Relaxed crystal structures

NaZnBi6 (P6/mmm), relaxed in r2SCAN:
{"group": "P6/mmm", "cell": {"a": 6.581, "c": 6.583}, "sites": [["Na", "1a", 0, 0, 0], ["Zn", "1b", 0, 0, 0.5], ["Bi", "6i", 0.5, 0, 0.2531]]}

NaZnBi6 (R3m), relaxed in r2SCAN:
{"group": "R3m", "cell": {"a": 4.565, "c": 88.815}, "sites": [["Na", "3a", 0, 0, 0.3568], ["Na", "3a", 0, 0, 0.4029], ["Zn", "3a", 0, 0, 0.0542], ["Zn", "3a", 0, 0, 0.7622], ["Bi", "3a", 0, 0, -0.0037], ["Bi", "3a", 0, 0, 0.7111], ["Bi", "3a", 0, 0, 0.0894], ["Bi", "3a", 0, 0, 0.7946], ["Bi", "3a", 0, 0, 0.1457], ["Bi", "3a", 0, 0, 0.5073], ["Bi", "3a", 0, 0, 0.8585], ["Bi", "3a", 0, 0, 0.22], ["Bi", "3a", 0, 0, 0.5712], ["Bi", "3a", 0, 0, 0.9325], ["Bi", "3a", 0, 0, 0.2838], ["Bi", "3a", 0, 0, 0.645]]}

NaZnBi6 (R-3m), relaxed in r2SCAN:
{"group": "R-3m", "cell": {"a": 4.527, "c": 91.11}, "sites": [["Na", "6c", 0, 0, 0.0409], ["Zn", "6c", 0, 0, 0.3434], ["Bi", "6c", 0, 0, 0.3124], ["Bi", "6c", 0, 0, 0.4008], ["Bi", "6c", 0, 0, 0.2483], ["Bi", "6c", 0, 0, 0.1126], ["Bi", "6c", 0, 0, 0.4635], ["Bi", "6c", 0, 0, 0.1755]]}

NaZnBi6 (P21/m), relaxed in r2SCAN:
{"group": "P2_1/m", "cell": {"a": 4.784, "b": 4.54, "c": 23.471, "beta": 91.37}, "sites": [["Zn", "2e", 0.7169, 0.25, 0.0006], ["Bi", "2e", 0.2164, 0.25, 0.072], ["Na", "2e", 0.7138, 0.75, 0.1079], ["Bi", "2e", 0.7532, 0.25, 0.2273], ["Bi", "2e", 0.1776, 0.75, 0.224], ["Bi", "2e", 0.6958, 0.25, 0.3602], ["Bi", "2e", 0.2641, 0.75, 0.3584], ["Bi", "2e", 0.7905, 0.25, 0.5012]]}

NaZnBi6 (R-3), relaxed in r2SCAN:
{"group": "R-3", "cell": {"a": 11.622, "c": 14.237}, "sites": [["Na", "6c", 0, 0, 0.298], ["Zn", "6c", 0, 0, 0.0968], ["Bi", "18f", 0.4068, 0.131, 0.2412], ["Bi", "18f", 0.5835, 0.8558, 0.2223]]}

NaZnBi6 (R3m), relaxed in r2SCAN:
{"group": "R3m", "cell": {"a": 4.58, "c": 87.787}, "sites": [["Na", "3a", 0, 0, 0.3568], ["Na", "3a", 0, 0, 0.4029], ["Zn", "3a", 0, 0, 0.0541], ["Zn", "3a", 0, 0, 0.7622], ["Bi", "3a", 0, 0, -0.0028], ["Bi", "3a", 0, 0, 0.7111], ["Bi", "3a", 0, 0, 0.0898], ["Bi", "3a", 0, 0, 0.7945], ["Bi", "3a", 0, 0, 0.479], ["Bi", "3a", 0, 0, 0.174], ["Bi", "3a", 0, 0, 0.8587], ["Bi", "3a", 0, 0, 0.5535], ["Bi", "3a", 0, 0, 0.2383], ["Bi", "3a", 0, 0, 0.933], ["Bi", "3a", 0, 0, 0.6177], ["Bi", "3a", 0, 0, 0.3124]]}

NaZnBi6 (P3m1), relaxed in r2SCAN:
{"group": "P3m1", "cell": {"a": 4.588, "c": 141.806}, "sites": [["Na", "1c", "2/3", "1/3", 0.0164], ["Na", "1c", "2/3", "1/3", 0.0453], ["Na", "1c", "2/3", "1/3", 0.0735], ["Na", "1c", "2/3", "1/3", 0.1014], ["Na", "1c", "2/3", "1/3", 0.1292], ["Na", "1c", "2/3", "1/3", 0.1568], ["Na", "1c", "2/3", "1/3", 0.1844], ["Na", "1c", "2/3", "1/3", 0.2119], ["Na", "1c", "2/3", "1/3", 0.2394], ["Na", "1c", "2/3", "1/3", 0.2669], ["Zn", "1a", 0, 0, 0.0353], ["Zn", "1b", "1/3", "2/3", 0.0637], ["Zn", "1a", 0, 0, 0.0917], ["Zn", "1b", "1/3", "2/3", 0.1195], ["Zn", "1a", 0, 0, 0.1472], ["Zn", "1b", "1/3", "2/3", 0.1748], ["Zn", "1a", 0, 0, 0.2024], ["Zn", "1b", "1/3", "2/3", 0.2299], ["Zn", "1a", 0, 0, 0.2575], ["Zn", "1b", "1/3", "2/3", 0.2827], ["Bi", "1b", "1/3", "2/3", 0.0297], ["Bi", "1a", 0, 0, 0.058], ["Bi", "1b", "1/3", "2/3", 0.0859], ["Bi", "1a", 0, 0, 0.1137], ["Bi", "1b", "1/3", "2/3", 0.1413], ["Bi", "1a", 0, 0, 0.1689], ["Bi", "1b", "1/3", "2/3", 0.1964], ["Bi", "1a", 0, 0, 0.2239], ["Bi", "1b", "1/3", "2/3", 0.2513], ["Bi", "1a", 0, 0, 0.2788], ["Bi", "1b", "1/3", "2/3", 0.3029], ["Bi", "1b", "1/3", "2/3", 0.3885], ["Bi", "1b", "1/3", "2/3", 0.4742], ["Bi", "1b", "1/3", "2/3", 0.56], ["Bi", "1b", "1/3", "2/3", 0.6458], ["Bi", "1b", "1/3", "2/3", 0.7316], ["Bi", "1b", "1/3", "2/3", 0.8173], ["Bi", "1b", "1/3", "2/3", 0.903], ["Bi", "1b", "1/3", "2/3", 0.9884], ["Bi", "1a", 0, 0, 0.3139], ["Bi", "1a", 0, 0, 0.3997], ["Bi", "1a", 0, 0, 0.4854], ["Bi", "1a", 0, 0, 0.5712], ["Bi", "1a", 0, 0, 0.6569], ["Bi", "1a", 0, 0, 0.7427], ["Bi", "1a", 0, 0, 0.8285], ["Bi", "1a", 0, 0, 0.9142], ["Bi", "1a", 0, 0, 0.9995], ["Bi", "1c", "2/3", "1/3", 0.3314], ["Bi", "1c", "2/3", "1/3", 0.4171], ["Bi", "1c", "2/3", "1/3", 0.5028], ["Bi", "1c", "2/3", "1/3", 0.5886], ["Bi", "1c", "2/3", "1/3", 0.6744], ["Bi", "1c", "2/3", "1/3", 0.7602], ["Bi", "1c", "2/3", "1/3", 0.8459], ["Bi", "1c", "2/3", "1/3", 0.9315], ["Bi", "1b", "1/3", "2/3", 0.3426], ["Bi", "1b", "1/3", "2/3", 0.4283], ["Bi", "1b", "1/3", "2/3", 0.514], ["Bi", "1b", "1/3", "2/3", 0.5998], ["Bi", "1b", "1/3", "2/3", 0.6855], ["Bi", "1b", "1/3", "2/3", 0.7713], ["Bi", "1b", "1/3", "2/3", 0.8571], ["Bi", "1b", "1/3", "2/3", 0.9427], ["Bi", "1a", 0, 0, 0.36], ["Bi", "1a", 0, 0, 0.4457], ["Bi", "1a", 0, 0, 0.5314], ["Bi", "1a", 0, 0, 0.6172], ["Bi", "1a", 0, 0, 0.703], ["Bi", "1a", 0, 0, 0.7888], ["Bi", "1a", 0, 0, 0.8745], ["Bi", "1a", 0, 0, 0.96], ["Bi", "1c", "2/3", "1/3", 0.3711], ["Bi", "1c", "2/3", "1/3", 0.4568], ["Bi", "1c", "2/3", "1/3", 0.5426], ["Bi", "1c", "2/3", "1/3", 0.6283], ["Bi", "1c", "2/3", "1/3", 0.7141], ["Bi", "1c", "2/3", "1/3", 0.7999], ["Bi", "1c", "2/3", "1/3", 0.8856], ["Bi", "1c", "2/3", "1/3", 0.9711]]}

Bi (P21/m), relaxed in r2SCAN:
{"group": "P2_1/m", "cell": {"a": 4.918, "b": 4.525, "c": 16.251, "beta": 93.77}, "sites": [["Bi", "2e", 0.7205, 0.25, 0.0984], ["Bi", "2e", 0.1383, 0.75, 0.1065], ["Bi", "2e", 0.6835, 0.25, 0.2966], ["Bi", "2e", 0.2633, 0.75, 0.3011], ["Bi", "2e", 0.7909, 0.25, 0.4972]]}

NaZnBi6 (R3m), relaxed in r2SCAN+rVV10:
{"group": "R3m", "cell": {"a": 4.566, "c": 85.759}, "sites": [["Na", "3a", 0, 0, 0.3568], ["Na", "3a", 0, 0, 0.4033], ["Zn", "3a", 0, 0, 0.0543], ["Zn", "3a", 0, 0, 0.7628], ["Bi", "3a", 0, 0, -0.002], ["Bi", "3a", 0, 0, 0.7111], ["Bi", "3a", 0, 0, 0.0903], ["Bi", "3a", 0, 0, 0.7954], ["Bi", "3a", 0, 0, 0.4803], ["Bi", "3a", 0, 0, 0.1747], ["Bi", "3a", 0, 0, 0.8599], ["Bi", "3a", 0, 0, 0.554], ["Bi", "3a", 0, 0, 0.2392], ["Bi", "3a", 0, 0, 0.9333], ["Bi", "3a", 0, 0, 0.6185], ["Bi", "3a", 0, 0, 0.3127]]}

NaZnBi6 (P21/m), relaxed in r2SCAN+rVV10:
{"group": "P2_1/m", "cell": {"a": 4.726, "b": 4.515, "c": 23.182, "beta": 90.83}, "sites": [["Zn", "2e", 0.713, 0.25, 0.0007], ["Bi", "2e", 0.2107, 0.25, 0.0729], ["Na", "2e", 0.7099, 0.75, 0.1075], ["Bi", "2e", 0.753, 0.25, 0.2264], ["Bi", "2e", 0.1835, 0.75, 0.2201], ["Bi", "2e", 0.6981, 0.25, 0.3603], ["Bi", "2e", 0.2603, 0.75, 0.3567], ["Bi", "2e", 0.7874, 0.25, 0.5029]]}

NaZnBi6 (C2/m), relaxed in r2SCAN:
{"group": "C2/m", "cell": {"a": 7.924, "b": 4.572, "c": 58.086, "beta": 92.03}, "sites": [["Na", "4i", 0.0582, 0, 0.061], ["Na", "4i", 0.0717, 0, 0.1318], ["Zn", "4i", 0.2735, 0, 0.9137], ["Zn", "4i", 0.3841, 0, 0.0173], ["Bi", "4i", 0.0893, 0, 0.199], ["Bi", "4i", 0.1182, 0, 0.3113], ["Bi", "4i", 0.1432, 0, 0.4087], ["Bi", "4i", 0.1721, 0, 0.5213], ["Bi", "4i", 0.1972, 0, 0.6187], ["Bi", "4i", 0.2261, 0, 0.7312], ["Bi", "4i", 0.2511, 0, 0.8284], ["Bi", "4i", 0.2778, 0, 0.9689], ["Bi", "4i", 0.3963, 0, 0.0996], ["Bi", "4i", 0.4335, 0, 0.2415], ["Bi", "4i", 0.4586, 0, 0.3387], ["Bi", "4i", 0.4875, 0, 0.4513]]}
